Relaxed surfaces of B6UO12 (R-3)

Miller indices refer to the conventional cell with roughly a = 11.4 Å, c = 5.8 Å. A slab's termination, or an adsorbate's site, needn't be the most stable one. Unless it was free, the lattice is the bulk crystal's, which may come from another functional.

A (3-1-21) slab (24 B, 48 O and 4 U atoms), relaxed in r2SCAN with the first 32 atoms held:
76
Lattice="6.857 0 0 -0.9332 10.1578 0 0 0 29.9061" pbc="T T F"
O 3.672 0.993 12.368
O 2.1 8.878 12.436
O -0.257 4.397 12.633
O 1.591 6.594 12.67
B 4.975 1.106 12.766
O 4.896 7.424 12.91
U 1.664 4.645 13.381
O 5.288 1.865 13.852
B 5.209 8.183 13.997
O 1.736 2.695 14.092
O 3.584 4.892 14.13
O 1.227 0.412 14.327
O -0.345 8.297 14.394
O 4.198 8.759 14.716
B 1.22 1.673 14.841
B 0.437 9.314 14.851
B 4.704 2.103 15.065
B 4.554 4.619 15.056
O 0.792 5.175 15.19
O 5.335 5.637 15.512
O 4.697 3.364 15.579
O 4.188 1.081 15.814
O 1.406 9.042 15.776
B -0.219 5.751 15.91
O 0.636 1.911 16.054
U 3.327 9.289 16.525
O 0.095 6.51 16.996
B 0.949 2.67 17.14
O 3.4 7.34 17.236
O 5.248 9.537 17.273
O 2.252 2.783 17.538
O 2.89 5.056 17.471
O 3.034 0.611 8.55
B 2.94 9.654 8.563
O 4.265 9.875 8.579
O 2.471 8.387 8.775
O 0.121 8.714 8.813
O 0.301 1.397 9.437
B 1.243 8.217 9.359
B 2.768 1.184 9.742
O 3.162 2.425 10.045
U 5.755 9.932 10.049
O 1.187 7.581 10.595
O 2.244 0.257 10.738
O 5.102 8.127 10.699
B 3.502 3.333 11.002
O 5.256 5.816 11.22
O 4.82 3.506 11.341
O 2.521 4.079 11.592
B 5.127 7.106 11.621
B 5.55 4.59 11.76
B 1.643 7.687 11.868
B 2.042 10.121 11.88
O 5.918 0.539 11.961
O 0.006 3.237 17.946
B 2.949 3.813 18.026
B 3.348 6.247 18.038
B -0.56 9.344 18.146
B -0.136 6.828 18.285
O 2.47 9.855 18.314
O 1.104 0.271 18.566
O -0.265 8.118 18.686
B 2.422 0.443 18.904
O 3.68 3.519 19.169
O -0.112 5.807 19.207
O 3.803 6.353 19.311
O 2.762 1.351 19.861
U 6.092 4.002 19.857
B 3.156 2.592 20.164
O 5.623 2.379 20.469
B 3.748 5.717 20.547
O 4.869 5.22 21.093
O 2.52 5.547 21.131
O 0.726 4.059 21.327
B 2.05 4.28 21.343
O 2.889 3.165 21.356

A (3-1-21) slab (36 B, 72 O and 6 U atoms), relaxed in r2SCAN with the first 32 atoms held:
114
Lattice="6.857 0 0 -0.9332 10.1578 0 0 0 36.1927" pbc="T T F"
O 5.335 5.637 15.512
O 4.697 3.364 15.579
O 4.188 1.081 15.814
O 1.406 9.042 15.776
B -0.219 5.751 15.91
O 0.636 1.911 16.054
U 3.327 9.289 16.525
O 0.095 6.51 16.996
B 0.949 2.67 17.14
O 3.4 7.34 17.236
O 5.248 9.537 17.273
O 2.252 2.783 17.538
O 2.89 5.056 17.471
O -0.062 3.246 17.859
B 3.033 3.801 17.994
B 2.884 6.317 17.984
B -0.49 6.748 18.209
B -0.639 9.264 18.199
O 2.456 9.82 18.333
O 1.075 0.124 18.655
O -0.496 8.009 18.722
O 4.003 3.528 18.919
O 5.851 5.726 18.957
B 2.378 0.238 19.053
O 2.299 6.556 19.197
U 5.924 3.776 19.668
O 2.691 0.997 20.139
B 2.613 7.314 20.283
O 5.996 1.827 20.379
O 0.988 4.024 20.417
O 4.554 9.701 20.614
O 3.916 7.428 20.681
O 3.212 0.605 8.605
B 3.09 9.633 8.616
O 4.42 9.824 8.66
O 2.6 8.369 8.77
O 0.252 8.692 8.898
O 0.499 1.41 9.326
B 1.39 8.167 9.382
B 2.908 1.228 9.761
O 3.217 2.502 10.004
U -0.919 10.01 10.08
O 1.391 7.463 10.578
O 2.399 0.358 10.8
B 3.486 3.416 10.977
O 5.335 8.298 10.988
O 5.22 5.926 11.152
O 4.791 3.611 11.329
O 2.47 4.103 11.571
B 5.511 4.705 11.711
B 5.181 7.151 11.734
O 6.033 0.795 11.852
B 1.689 7.663 11.88
B 3.06 0.001 11.969
O 2.008 8.89 12.434
O 3.793 0.925 12.612
O -0.303 4.541 12.58
O 1.658 6.616 12.749
B 5.141 1.175 12.789
O 4.9 7.264 13.053
U 1.625 4.655 13.377
O 5.477 1.858 13.93
O 1.662 2.692 14.047
O 3.561 4.864 14.139
B 5.213 8.125 14.057
O 1.205 0.402 14.324
O -0.332 8.281 14.399
O 4.214 8.764 14.728
B 1.181 1.672 14.823
B 0.435 9.313 14.857
B 4.772 2.094 15.09
B 4.546 4.619 15.054
O 0.787 5.159 15.199
O 1.607 7.906 20.994
B 5.412 0.814 21.103
B 4.705 8.447 21.138
B 1.959 3.752 21.336
B 2.146 1.235 21.369
O 5.037 4.301 21.464
O 2.726 4.785 21.794
O 2.122 2.505 21.868
O 1.665 0.216 22.146
B 4.038 4.941 22.135
O 5.69 8.201 22.054
O 4.707 1.05 22.263
U 0.769 8.41 22.815
O 4.35 5.802 23.139
B 5.043 1.732 23.403
O 0.736 6.449 23.444
O 6.391 1.982 23.581
O 2.697 8.525 23.613
O 0.386 4.176 23.759
B 0.267 2.906 24.223
O 4.151 2.112 24.341
B 0.705 5.402 24.313
B 4.07 5.914 24.459
B 3.74 8.36 24.482
O -0.076 8.963 24.622
O 4.46 9.455 24.864
O 4.031 7.139 25.041
O 3.916 4.768 25.204
B 5.764 9.65 25.216
O 0.928 2.549 25.393
O 1.003 5.602 25.615
U 3.313 3.056 26.113
O 0.11 0.406 26.188
B 0.419 1.679 26.432
B 1.004 4.898 26.811
O 2.828 1.498 26.867
O 2.142 4.373 27.295
O -0.206 4.697 27.422
O 4.831 3.241 27.533
O 0.115 2.302 27.588
B 6.16 3.433 27.577

A (21-31) slab (24 B, 48 O and 4 U atoms), relaxed in r2SCAN:
76
Lattice="6.857 0 0 0.9332 10.1578 0 0 0 27.1258" pbc="T T F"
O 3.777 5.884 8.056
O 3.791 8.283 8.092
B 3.099 7.153 8.166
O 1.762 6.917 8.323
O 2.002 9.87 8.325
O 3.393 0.516 8.365
B 3.209 1.836 8.466
O 1.947 2.396 8.496
O 4.246 2.818 8.469
O 6.385 6.328 8.597
U 5.217 4.66 8.722
B 7.375 7.319 8.69
B 3.372 9.586 8.671
O 6.917 3.649 8.938
O 7.039 8.541 9.146
B 0.954 9.699 9.155
B 1.216 3.028 9.415
O 6.46 0.525 10.021
O 3.421 9.342 10.167
O 1.516 3.091 10.728
O 4.956 4.772 10.737
B 6.57 0.655 11.374
O 1.954 5.296 11.418
B 1.439 4.06 11.702
B 1.63 6.54 11.927
O 3.47 1.045 12.01
O 5.796 1.579 12.021
O 7.17 6.886 11.968
B 4.486 1.936 12.107
B 4.662 4.472 12.063
U 3.519 9.321 12.129
O 1.573 10.111 12.092
O 2.625 7.408 12.232
O 5.463 8.504 12.178
O 4.173 3.245 12.362
B 6.398 7.707 12.744
O 0.9 3.755 12.906
O 4.779 5.432 13.007
O 6.541 7.634 14.119
O 3.564 9.31 14.22
B 4.922 5.358 14.382
O 7.147 9.82 14.764
O 5.857 4.561 14.948
O 1.839 5.657 14.894
B 5.901 0.972 15.019
O 2.89 2.955 15.033
U 0.945 3.744 14.997
O 4.591 1.328 15.105
O 6.917 1.862 15.116
B 6.658 8.593 15.063
O 4.15 6.179 15.158
B 2.833 6.525 15.199
B 3.024 9.006 15.424
O 2.509 7.769 15.708
B 3.817 2.253 15.752
O 6.365 8.293 16.388
O 2.948 9.975 16.398
O 1.042 3.724 16.959
O 3.927 2.382 17.104
B 3.247 10.037 17.711
B 3.509 3.366 17.971
O 4.281 4.525 17.98
O 4.403 9.416 18.188
B 3.946 5.747 18.435
U 6.103 8.405 18.403
B 1.092 3.479 18.454
O 4.935 6.738 18.529
O 1.583 0.512 18.63
O 6.141 0.089 18.656
B 0.321 1.071 18.66
O 6.994 2.392 18.761
O 2.461 3.196 18.801
O 2.702 6.148 18.802
O 0.672 4.782 19.034
B 1.364 5.912 18.96
O 0.686 7.181 19.069
